Relaxed structures: amorphous SiO2/HfO2 with an oxide layer of 75% Eu and 25% P

Each slab has the added oxide between SiO2 below and HfO2 above. Learned potentials melted, quenched and relaxed it. DFT then relaxed only its middle, for up to 12 steps.

A slab (Eu6Hf24O110P2Si24), relaxed in r2SCAN:
166
Lattice="10.5 0 0 0 10.5 0 0 0 30" pbc="T T F"
O 9.89 1.242 5.44
O 2.17 0.05 5.481
O 4.675 0.869 5.506
O 7.197 1.579 5.683
O 4.207 8.718 5.843
O 5.341 3.475 5.961
Si 0.76 0.581 6.133
Si 3.661 10.243 6.111
Si 5.706 1.906 6.226
O 4.379 6.017 6.22
O 2.787 3.875 6.323
Si 8.631 1.666 6.434
Si 4.265 4.461 6.675
Si 4.683 7.5 6.833
O 0.191 9.733 6.84
O 8.65 3.185 7.023
O 0.354 4.46 6.991
O 1.183 1.843 7.059
O 6.298 7.531 7.095
Si 1.56 3.396 7.27
O 8.454 5.859 7.397
Si 9.352 4.511 7.626
O 8.646 0.603 7.676
O 3.704 10.429 7.736
O 5.608 1.663 7.843
Si 7.62 7.162 7.982
O 8.622 8.437 7.979
Si 9.533 9.768 7.983
O 3.813 7.754 8.189
O 4.452 4.374 8.299
Si 4.726 0.668 8.766
O 2.054 3.38 8.815
O 9.582 4.357 9.222
O 10.331 9.915 9.365
O 7.214 6.969 9.497
O 1.538 7.859 9.625
O 3.364 1.192 9.724
Si 3.147 7.588 9.653
Si 4.467 4.828 9.858
O 5.662 0.245 9.986
Si 2.66 2.71 10.117
O 3.45 6.05 10.114
O 5.941 5.019 10.409
Si 0.534 8.889 10.424
O 3.857 3.573 10.676
O 3.87 8.57 10.672
Si 9.473 4.289 10.846
Si 7.034 6.127 10.874
Si 2.637 0.502 11.253
O 1.831 1.945 11.286
O 8.421 5.42 11.285
O 9.911 8.238 11.318
O 1.571 9.854 11.28
O 8.998 2.84 11.408
Si 5.609 0.473 11.632
O 0.407 4.594 11.596
O 6.041 1.957 12.043
O 6.575 7.125 12.015
O 3.993 0.307 12.096
O 6.405 9.791 12.321
Eu 4.727 8.145 12.627
O 9.243 0.561 12.805
Si 9.161 2.141 12.901
Eu 8.596 8.993 12.857
O 2.56 3.867 13.126
Si 0.924 4.135 13.085
O 6.214 4.421 13.145
Si 6.313 2.842 13.391
O 10.452 2.935 13.586
O 3.805 6.32 13.748
O 7.872 2.572 13.849
Si 2.794 5.126 14.206
O 1.143 5.376 14.199
O 10.335 8.61 14.287
O 5.273 2.517 14.599
O 6.536 7.573 14.552
O 2.103 9.829 14.63
O 4.853 9.383 14.67
Eu 5.735 5.492 14.876
P 0.895 9.125 15.226
P 6.099 8.809 15.338
O 7.278 9.779 15.263
O 3.568 4.582 15.549
O 8.602 5.201 16.228
O 1.468 8.075 16.224
O 0.166 10.185 16.173
O 8.683 1.488 16.348
Hf 4.385 2.803 16.36
Eu 3.523 10.15 16.461
O 2.694 1.772 16.658
O 6.128 4.169 16.726
O 8.854 7.998 16.705
O 5.645 8.422 16.749
Hf 8.655 10.063 16.749
O 5.351 1.126 16.929
Hf 8.217 3.271 16.873
Si 8.658 6.484 17.208
Eu 0.814 1.356 18.028
O 7.265 6.441 18.147
O 9.672 3.107 18.253
O 2.127 9.986 18.282
O 7.256 9.986 18.348
O 9.804 6.324 18.382
Eu 0.672 8.227 18.37
O 4.545 3.119 18.52
O 9.813 10.077 18.506
O 7.166 2.869 18.566
O 4.768 6.433 18.622
O 4.699 9.868 18.729
Hf 5.955 4.725 18.802
Hf 5.946 1.125 18.881
Hf 5.967 8.18 18.863
O 2.238 1.462 19.835
O 2.361 4.774 19.8
O 2.319 8.052 19.916
Hf 3.206 10.02 20.025
Hf 8.751 2.949 20.097
O 7.458 4.778 20.115
O 7.5 8.146 20.131
Hf 8.629 9.981 20.13
Hf 3.326 3.092 20.16
Hf 3.424 6.416 20.162
Hf 8.774 6.364 20.157
O 7.449 1.14 20.29
O 4.694 1.229 20.515
O 9.956 1.274 20.529
O 9.985 8.181 20.528
O 4.817 4.685 20.585
O 9.895 4.678 20.64
O 4.801 8.154 20.578
O 8.844 2.946 22.198
O 3.593 2.953 22.202
O 3.586 6.462 22.206
O 8.838 6.456 22.199
O 3.584 9.96 22.203
O 8.834 9.957 22.197
O 0.871 2.954 22.391
O 6.121 2.955 22.39
O 0.864 6.456 22.398
O 6.113 6.457 22.4
O 0.862 9.957 22.397
O 6.112 9.955 22.399
Hf 5 1.206 22.686
Hf 10.25 1.206 22.683
Hf 5.004 4.704 22.687
Hf 10.255 4.702 22.682
Hf 4.997 8.208 22.692
Hf 10.249 8.207 22.684
Hf 2.337 2.954 23.785
Hf 7.588 2.951 23.782
Hf 2.335 6.456 23.788
Hf 7.588 6.454 23.784
Hf 2.333 9.957 23.788
Hf 7.585 9.955 23.784
O 8.883 4.701 24.15
O 1.186 1.21 24.212
O 3.628 1.207 24.16
O 6.438 1.208 24.212
O 8.878 1.201 24.157
O 1.191 4.704 24.211
O 3.632 4.705 24.156
O 6.444 4.702 24.212
O 1.186 8.207 24.211
O 3.626 8.212 24.164
O 6.438 8.205 24.214
O 8.879 8.206 24.154

A slab (Eu6Hf24O110P2Si24), relaxed in r2SCAN:
166
Lattice="10.5 0 0 0 10.5 0 0 0 30" pbc="T T F"
O 2.688 8.373 5.385
O 5.634 8.903 5.424
O 8.114 7.74 5.482
O 8.917 5.226 5.717
O 0.233 7.231 5.706
O 9.83 2.774 5.929
O 7.098 3.295 6.133
O 2.514 5.866 6.054
Si 9.237 6.753 6.145
Si 4.132 8.754 6.087
O 1.936 1.716 6.205
Si 1.753 7.309 6.232
Si 7.04 8.724 6.229
O 4.581 2.198 6.394
Si 8.638 3.799 6.43
O 4.945 4.82 6.375
O 7.721 10.191 6.448
O 3.812 10.216 6.694
O 10.269 0.332 6.801
Si 0.407 1.832 6.756
Si 5.612 3.394 6.798
Si 3.354 1.25 6.906
Si 3.883 5.871 6.95
O 4.424 7.41 6.975
Si 8.854 0.055 7.56
O 9.16 6.843 7.768
O 6.888 8.104 7.75
O 1.863 7.658 7.852
O 8.757 3.938 8.057
O 0.353 2.418 8.295
O 8.46 1.379 8.41
O 5.71 3.415 8.403
O 3.043 1.366 8.474
O 3.432 5.638 8.505
Si 8.254 7.881 8.622
O 9.001 9.326 8.605
Si 9.342 2.672 8.888
Si 2.546 6.866 9.13
O 3.576 7.845 9.948
Si 3.206 1.534 10.037
Si 5.373 3.438 9.997
O 8.037 7.635 10.213
O 3.813 3.034 10.288
O 9.371 2.796 10.466
O 1.733 6.488 10.52
O 4.301 0.456 10.565
O 5.727 4.888 10.62
O 6.224 2.231 10.735
O 1.824 1.211 10.8
O 6.726 10.046 10.837
Si 5.731 0.764 11.242
O 5.802 7.559 11.307
Si 7.082 8.527 11.285
Si 2.995 7.25 11.37
Si 5.523 6.019 11.79
Si 9.39 2.75 12.122
O 3.912 6.127 12.112
O 2.643 8.469 12.34
Si 1.528 1.313 12.387
Eu 9.042 6.394 12.531
O 0.446 2.455 12.626
O 9.062 4.233 12.591
O 8.533 1.497 12.676
O 7.883 8.575 12.666
O 5.46 0.722 12.888
O 0.134 7.841 12.911
O 6.533 5.73 12.997
O 2.954 1.723 13.075
O 1.02 10.412 13.065
Si 1.325 8.803 13.24
Si 4.221 1.164 13.885
Eu 8.071 10.451 14.075
O 9.001 6.281 14.69
O 1.811 8.533 14.79
O 3.717 10.442 14.817
O 4.712 2.404 14.851
O 6.316 8.042 15.125
Eu 6.904 5.71 15.194
O 6.687 1.059 15.41
O 9.626 9.841 15.649
Si 2.887 9.354 15.698
P 5.851 2.204 15.932
O 6.614 3.546 16.1
O 9.254 2.192 16.16
O 4.025 8.301 16.233
Eu 9.848 7.623 16.32
P 5.559 8.097 16.436
Hf 0.096 0.898 16.558
Eu 9.903 4.243 16.732
O 0.904 6.07 16.835
O 1.947 9.975 16.874
O 1.286 2.523 16.963
O 8.316 6.025 17.026
O 5.747 6.721 17.112
O 5.268 1.91 17.297
O 6.066 9.228 17.319
O 0.044 0.47 18.468
O 0.427 7.996 18.548
Eu 6.895 2.701 18.729
O 8.457 4.278 18.7
O 0.464 4.389 18.722
Hf 1.598 6.189 18.678
O 8.392 8.001 18.681
O 2.959 4.437 18.773
Hf 7.265 6.134 18.777
O 2.927 7.897 18.808
O 7.932 0.701 18.885
Hf 1.749 2.771 18.869
O 2.703 0.923 18.954
Hf 1.653 9.609 19.016
Hf 6.999 9.438 19.125
O 5.85 4.8 19.232
O 6.039 7.557 19.701
O 5.305 9.932 20.043
O 0.237 2.458 20.23
O 5.331 2.471 20.248
Hf 9.459 0.838 20.268
Hf 4.262 4.307 20.295
Hf 9.643 4.296 20.312
Hf 9.692 7.878 20.284
Hf 4.23 7.991 20.328
Hf 4.086 0.958 20.376
O 0.362 6.189 20.36
O 0.252 9.634 20.53
O 8.296 6.104 20.655
O 8.291 2.633 20.799
O 2.901 2.731 20.797
O 3.365 6.149 20.76
O 8.211 9.54 20.82
O 2.916 9.602 20.788
O 4.187 0.875 22.425
O 9.436 0.876 22.424
O 4.182 4.385 22.422
O 9.433 4.377 22.425
O 4.188 7.877 22.422
O 9.437 7.879 22.422
O 1.66 0.878 22.62
O 6.91 0.877 22.616
O 1.657 4.378 22.62
O 6.907 4.378 22.619
O 1.663 7.88 22.614
O 6.912 7.879 22.621
Hf 2.773 2.628 22.909
Hf 8.024 2.628 22.908
Hf 2.776 6.129 22.906
Hf 8.024 6.128 22.908
Hf 2.779 9.629 22.908
Hf 8.029 9.628 22.909
Hf 0.191 0.876 24.008
Hf 5.444 0.876 24.006
Hf 0.187 4.377 24.008
Hf 5.437 4.378 24.006
Hf 0.194 7.878 24.004
Hf 5.441 7.878 24.008
O 1.337 2.627 24.435
O 4.147 2.634 24.377
O 6.587 2.626 24.431
O 9.396 2.629 24.381
O 1.338 6.128 24.429
O 4.144 6.131 24.383
O 6.586 6.127 24.433
O 9.397 6.131 24.379
O 1.344 9.627 24.431
O 4.152 9.627 24.382
O 6.593 9.629 24.434
O 9.403 9.629 24.382

A slab (Eu6Hf24O110P2Si24), relaxed in r2SCAN:
166
Lattice="10.5 0 0 0 10.5 0 0 0 30" pbc="T T F"
O 8.064 9.692 5.357
O 6.904 7.275 5.598
O 8.141 2.042 5.798
O 1.685 6.778 5.868
O 9.667 7.594 5.872
O 1.143 9.414 5.862
O 4.306 6.373 5.994
Si 8.178 8.204 6.062
O 1.596 1.596 6.175
O 2.412 4.269 6.236
Si 8.206 0.493 6.351
Si 0.683 7.931 6.396
Si 2.838 5.842 6.521
O 10.346 3.455 6.55
Si 0.858 0.258 6.743
Si 5.647 7.048 6.65
Si 1.409 3.101 6.809
O 9.749 0.4 6.866
Si 8.802 3.103 6.874
O 8.108 4.556 7.049
O 6.993 0.261 7.446
O 5.395 8.51 7.379
O 7.948 8.412 7.682
O 6.148 6.028 7.798
O 0.767 7.976 8.026
O 2.857 6.079 8.115
Si 6.639 9.309 8.115
O 8.52 2.298 8.271
O 1.36 10.481 8.266
O 1.627 2.932 8.396
Si 7.375 5.182 8.367
Si 0.899 9.18 9.117
O 6.852 3.969 9.3
O 8.3 6.133 9.308
Si 2.928 7.059 9.503
Si 7.522 2.476 9.571
O 6.574 9.033 9.656
O 2.268 8.62 9.843
O 4.448 7.425 9.991
O 10.138 9.518 10.014
O 6.599 1.192 10.063
Si 1.602 2.713 10.056
O 0.322 3.664 10.5
O 2.118 6.243 10.608
O 1.611 1.214 10.675
Si 5.712 8.132 10.713
O 8.455 2.62 10.846
O 2.896 3.379 10.875
Si 8.199 6.46 10.909
O 6.646 6.916 11.25
Si 9.494 3.689 11.419
O 9.063 7.698 11.443
Si 6.666 0.252 11.465
Si 9.522 9.254 11.507
O 8.719 5.106 11.621
O 5.508 9.486 11.661
O 8.169 10.155 11.701
Eu 2.367 10.228 12.144
Si 2.1 6.455 12.232
Si 3.082 3.707 12.453
O 0.223 9.433 12.574
O 6.282 1.252 12.666
O 3.099 5.279 12.73
O 2.996 7.826 12.7
O 9.787 3.037 12.842
O 0.651 6.438 12.823
O 4.564 3.333 13.083
O 3.743 0.913 13.338
O 1.877 3.103 13.392
Si 5.057 1.796 13.597
Si 0.385 2.921 13.97
Si 3.604 7.596 14.314
O 4.924 6.688 14.421
O 0.258 1.432 14.583
Eu 0.057 7.661 14.605
O 3.651 9.104 14.908
O 5.709 2.245 15.018
Eu 5.579 4.687 15.037
O 2.312 6.844 14.974
O 10.431 4.026 15.054
O 8.989 6.069 15.164
O 9.804 9.757 15.34
P 0.026 0.484 15.82
O 7.865 3.913 15.762
P 9.2 4.709 15.799
O 1.47 0.178 16.252
O 0.524 7.626 16.745
Hf 3.31 9.95 16.723
O 9.713 1.254 16.866
O 4.442 4.723 16.888
Eu 6.987 1.73 16.994
Eu 2.203 6.289 17.111
O 4.721 0.769 17.186
O 9.812 4.728 17.176
O 3.594 8.072 17.477
O 7.809 0.139 18.469
Eu 9.746 7.944 18.553
O 5.837 2.711 18.726
O 8.369 2.894 18.748
O 2.789 10.335 18.671
Hf 4.728 4.531 18.864
O 0.65 6.148 18.912
O 8.478 6.127 18.896
O 5.817 6.347 18.884
O 0.421 2.782 19.007
O 0.159 9.955 18.989
Hf 9.599 1.157 19.109
Hf 9.693 4.533 19.216
O 5.354 9.731 19.245
Hf 4.347 1.118 19.277
O 3.34 3.088 19.333
O 3.288 5.926 19.327
Hf 4.521 7.883 19.306
O 8.093 8.266 20.223
Hf 7.058 9.949 20.347
Hf 7.192 6.376 20.417
O 2.913 8.212 20.441
Hf 1.669 9.895 20.366
Hf 1.741 2.683 20.496
Hf 7.137 2.853 20.462
Hf 1.724 6.496 20.534
O 8.291 1.122 20.714
O 2.946 1.017 20.782
O 5.733 4.511 20.781
O 8.345 4.509 20.777
O 0.431 1.095 20.904
O 5.714 1.199 20.869
O 0.743 4.572 20.897
O 0.46 8.058 20.866
O 5.714 7.904 20.984
O 1.653 2.829 22.559
O 6.909 2.825 22.567
O 1.658 6.324 22.558
O 6.909 6.319 22.563
O 1.653 9.822 22.558
O 6.903 9.828 22.565
O 4.379 2.825 22.752
O 9.629 2.829 22.763
O 4.381 6.325 22.76
O 9.63 6.328 22.755
O 4.377 9.828 22.761
O 9.623 9.825 22.75
Hf 0.239 1.075 23.039
Hf 5.494 1.077 23.05
Hf 0.244 4.579 23.044
Hf 5.496 4.574 23.047
Hf 0.243 8.079 23.04
Hf 5.492 8.076 23.047
Hf 2.906 2.824 24.143
Hf 2.905 6.324 24.146
Hf 8.159 6.325 24.148
Hf 2.903 9.825 24.145
Hf 8.157 9.824 24.147
Hf 8.157 2.826 24.153
O 1.607 1.075 24.511
O 6.86 1.079 24.526
O 1.608 4.58 24.521
O 6.86 4.575 24.525
O 1.61 8.077 24.515
O 6.862 8.075 24.517
O 4.048 1.079 24.571
O 9.302 1.071 24.567
O 4.05 4.571 24.566
O 9.303 4.58 24.571
O 4.051 8.074 24.571
O 9.304 8.078 24.568

A slab (Eu6Hf24O110P2Si24), relaxed in r2SCAN:
166
Lattice="10.5 0 0 0 10.5 0 0 0 30" pbc="T T F"
O 3.106 8.949 5.39
O 0.48 10.253 5.419
O 5.95 8.423 5.542
O 4.925 0.256 5.871
O 8.492 9.428 5.978
O 8.967 1.576 6.12
Si 4.584 9.181 6.068
Si 1.683 9.349 6.113
O 7.892 6.78 6.217
Si 9.61 0.079 6.298
Si 7.364 8.308 6.386
O 0.907 7.991 6.507
O 6.48 2.259 6.634
O 8.209 4.13 6.81
O 10.202 5.732 6.929
Si 8.014 2.541 7.042
Si 5.309 1.259 7.075
Si 8.597 5.654 7.16
O 3.987 2.076 7.444
O 2.145 10.183 7.425
Si 0.682 6.831 7.585
O 4.511 8.769 7.662
O 10.131 0.107 7.855
O 2.105 6.207 7.957
O 7.072 8.589 7.969
O 5.833 0.377 8.338
Si 1.116 0.447 8.419
O 1.533 2.036 8.403
O 8.243 2.182 8.614
Si 3.064 2.583 8.642
Si 5.747 9.278 8.608
O 3.358 4.165 8.709
O 8.265 6.064 8.71
O 0.012 7.313 8.99
Si 2.675 5.5 9.277
Si 9.16 6.879 9.792
O 3.746 2.069 9.992
O 1.399 10.437 9.959
Si 8.479 2.587 10.146
O 9.859 3.402 10.127
O 5.714 8.668 10.099
O 1.424 4.925 10.161
O 3.461 6.582 10.188
O 8.338 8.136 10.369
O 7.273 3.554 10.698
Si 0.098 4.558 10.984
O 9.592 5.874 11.005
O 8.626 1.312 11.129
Si 6.96 8.498 11.154
Si 2.115 10.163 11.407
O 3.641 0.2 11.582
Si 3.91 1.825 11.573
Si 3.054 7.16 11.654
O 2.128 8.515 11.663
O 6.912 9.964 11.843
Si 6.316 3.663 12.004
O 5.473 5.057 12.033
O 5.404 2.32 12.066
O 6.859 7.293 12.242
Si 8.264 0.229 12.287
O 2.856 2.64 12.428
O 2.224 5.989 12.393
O 0.155 4.039 12.516
O 4.357 7.397 12.559
O 9.287 9.563 12.576
O 1.289 0.244 12.677
Si 5.624 6.455 12.886
O 7.193 3.738 13.376
O 8.04 1.062 13.696
O 10.478 6.592 13.664
Eu 0.375 8.901 13.737
Eu 1.314 2.365 13.817
Si 1.498 6.045 13.824
Eu 9.112 4.843 14.013
O 5.864 6.206 14.461
O 4.486 1.292 14.694
O 9.674 2.841 14.776
O 1.729 4.734 14.774
O 2.174 7.22 14.77
Si 9.026 1.361 15.029
O 10.279 0.342 15.057
Eu 6.345 2.436 15.075
O 8.438 6.348 15.709
O 2.204 1.27 15.803
O 10.054 8.347 15.901
P 3.747 1.039 15.968
O 7.894 1.36 16.166
Hf 6.13 5.941 16.443
Hf 2.38 6.027 16.459
P 9.562 7.033 16.512
O 7.021 4.089 16.559
O 4.218 5.099 16.566
O 4.135 10.199 16.571
O 4.303 2.283 16.794
O 0.267 6.12 16.761
Eu 0.565 10.14 17.113
O 2.988 7.57 17.465
O 6.107 7.674 17.512
O 8.898 7.318 17.877
O 0.105 1.48 18.303
Hf 4.133 3.76 18.325
O 2.248 4.911 18.295
Hf 4.065 9.038 18.304
O 5.885 5.107 18.435
O 9.215 9.894 18.401
O 2.375 10.066 18.488
O 5.93 10.055 18.544
O 9.431 4.251 18.562
Hf 7.529 8.822 18.624
Hf 7.49 3.675 18.668
Hf 0.74 3.37 19.007
O 2.697 2.516 19.073
O 5.593 2.614 19.108
O 7.902 1.968 19.631
O 0.902 7.35 19.675
O 4.177 7.496 19.831
Hf 9.522 0.757 19.926
Eu 9.518 6.222 19.859
Hf 6.07 0.883 20.011
Hf 2.398 6.262 19.99
O 7.428 7.434 20.017
Hf 2.224 0.812 20.054
Hf 5.807 6.261 20.074
O 7.472 4.788 20.398
O 4.148 4.853 20.362
O 4.144 10.446 20.372
O 0.54 2.164 20.533
O 0.823 4.825 20.476
O 0.638 10.104 20.512
O 7.671 10.077 20.454
O 2.397 0.761 22.101
O 5.898 0.76 22.104
O 9.398 0.761 22.104
O 2.399 6.013 22.11
O 5.898 6.008 22.107
O 9.402 6.013 22.107
O 2.402 3.485 22.299
O 5.901 3.482 22.301
O 9.402 3.485 22.304
O 2.401 8.733 22.302
O 5.902 8.732 22.299
O 9.4 8.733 22.301
Hf 0.651 4.6 22.592
Hf 4.152 4.599 22.59
Hf 7.651 4.597 22.589
Hf 0.65 9.848 22.585
Hf 4.152 9.846 22.584
Hf 7.652 9.848 22.587
Hf 2.401 2.01 23.687
Hf 5.9 2.01 23.69
Hf 9.401 2.01 23.69
Hf 2.4 7.262 23.695
Hf 5.9 7.261 23.691
Hf 9.4 7.261 23.692
O 0.65 0.715 24.057
O 4.15 0.714 24.055
O 7.651 0.714 24.061
O 0.653 3.155 24.114
O 4.151 3.156 24.115
O 7.649 3.155 24.116
O 0.65 5.966 24.066
O 4.152 5.965 24.063
O 7.651 5.965 24.06
O 0.65 8.409 24.114
O 4.152 8.407 24.115
O 7.649 8.406 24.115

A slab (Eu6Hf24O110P2Si24), relaxed in r2SCAN:
166
Lattice="10.5 0 0 0 10.5 0 0 0 29" pbc="T T F"
O 5.563 3.87 5.038
O 8.309 4.967 5.052
O 2.836 3.386 5.272
O 0.028 6.51 5.311
O 0.514 9.245 5.427
O 0.252 3.848 5.535
O 1.137 1.319 5.73
Si 7.028 4.199 5.74
Si 9.777 5.136 5.774
O 6.629 0.207 5.932
O 7.637 2.713 5.948
Si 4.324 3.213 5.914
O 9.182 0.542 5.951
O 4.456 1.588 6.043
Si 1.472 2.885 6.008
Si 0.607 7.782 6.142
O 4.326 9.26 6.091
Si 0.201 0.11 6.263
Si 7.81 1.194 6.448
Si 5.103 0.162 6.484
O 2.194 7.564 6.46
O 6.644 5.121 7.035
Si 3.623 8.075 7.03
O 4.559 6.758 7.244
O 4.365 4.037 7.336
O 9.522 5.233 7.361
O 10.154 7.907 7.465
O 1.792 2.909 7.6
Si 5.218 5.362 7.803
O 0.399 10.289 7.884
O 7.838 1.337 8.05
O 5.194 0.178 8.092
O 3.38 8.829 8.456
Si 10.381 8.952 8.697
O 2.336 5.497 8.846
Si 1.733 3.934 8.877
Si 9.323 4.836 8.953
O 8.886 9.452 9.086
Si 4.212 9.986 9.182
Si 8.319 0.46 9.364
O 0.191 4.037 9.36
O 4.972 5.438 9.397
O 8.056 3.921 9.481
O 2.975 0.292 9.841
O 9.159 6.234 9.805
O 0.921 8.871 9.936
Si 3.473 5.221 10.039
O 2.864 3.565 10.051
O 9.451 1.207 10.289
O 7.106 7.833 10.259
O 5.015 9.218 10.302
O 7.09 0.162 10.383
O 5.688 3.216 10.845
Si 1.999 9.833 10.759
Si 7.15 3.851 10.894
Si 8.02 6.681 10.891
Si 6.481 9.184 10.919
O 7.204 5.401 11.406
O 1.205 0.53 11.562
O 3.418 5.635 11.568
Si 10.123 0.746 11.698
O 2.824 9.05 11.886
O 7.918 2.921 12.027
O 9.462 9.752 12.017
Eu 3.899 3.098 12.164
O 8.653 7.375 12.225
O 4.396 1.012 12.419
O 0.514 7.786 12.523
O 6.571 9.314 12.478
P 9.688 8.387 12.738
Eu 6.546 0.98 12.933
O 9.923 1.751 12.921
Si 8.834 2.89 13.413
Eu 2.494 7.087 13.388
O 5.633 3.345 13.558
O 9.451 4.337 13.627
Hf 3.261 10.257 13.614
O 1.387 5.27 13.812
O 9.296 8.714 14.188
O 1.712 9.309 14.332
O 4.396 8.919 14.475
O 7.946 2.214 14.564
O 3.099 1.422 14.741
Si 0.073 4.97 14.666
O 6.683 10.492 14.921
P 5.562 3.88 14.982
O 4.284 4.744 15.058
O 9.888 6.401 15.211
O 6.754 4.744 15.372
Si 9.078 7.754 15.515
O 2.528 6.984 15.745
O 7.481 7.535 15.706
O 5.458 2.642 15.931
O 0.211 3.958 15.893
Hf 5.775 9.006 15.917
Eu 1.48 8.875 16.437
Hf 7.226 1.218 16.457
Hf 3.523 1.694 16.631
Hf 3.596 5.728 16.756
O 5.147 7.161 16.776
O 9.719 8.551 16.776
O 4.815 0.07 16.882
O 9.049 1.223 17.027
Hf 6.899 5.989 17.039
O 2.832 3.66 17.069
O 2.099 0.422 17.281
O 7.183 9.8 17.405
Eu 9.951 3.026 17.643
O 8.514 4.84 17.674
O 5.394 4.849 17.793
O 6.577 2.05 18.331
O 2.345 5.798 18.392
O 7.726 7.182 18.537
O 1.989 8.555 18.641
Hf 8.759 9.039 18.731
O 3.933 2.161 18.813
O 1.097 2.154 19.029
Hf 2.335 3.699 19.009
Eu 5.531 0.135 19.131
Hf 1.809 0.203 19.301
Hf 5.588 3.547 19.27
Hf 8.877 5.73 19.448
O 10.092 7.384 19.363
O 0.249 4.778 19.729
Hf 1.489 7.021 19.673
O 10.479 9.955 19.695
O 7.228 4.54 19.948
O 7.375 9.682 19.938
O 3.861 4.423 20.002
O 3.585 10.018 19.953
O 1.936 0.722 21.525
O 5.441 0.719 21.525
O 8.939 0.723 21.526
O 1.945 5.972 21.539
O 5.444 5.971 21.539
O 8.947 5.976 21.545
O 1.94 3.445 21.73
O 5.443 3.444 21.727
O 8.943 3.448 21.733
O 1.945 8.692 21.722
O 5.443 8.69 21.723
O 8.944 8.695 21.731
Hf 0.193 4.563 22.026
Hf 3.692 4.56 22.019
Hf 7.192 4.562 22.024
Hf 0.194 9.81 22.007
Hf 3.694 9.808 22.005
Hf 7.192 9.808 22.009
Hf 1.939 1.97 23.113
Hf 5.441 1.97 23.112
Hf 8.94 1.97 23.115
Hf 1.946 7.226 23.12
Hf 5.444 7.224 23.121
Hf 8.946 7.227 23.127
O 0.188 0.675 23.482
O 3.691 0.677 23.477
O 7.189 0.675 23.482
O 0.19 3.117 23.548
O 3.69 3.118 23.543
O 7.189 3.117 23.546
O 0.201 5.929 23.502
O 3.696 5.929 23.494
O 7.194 5.929 23.499
O 0.198 8.373 23.541
O 3.694 8.374 23.541
O 7.192 8.372 23.543
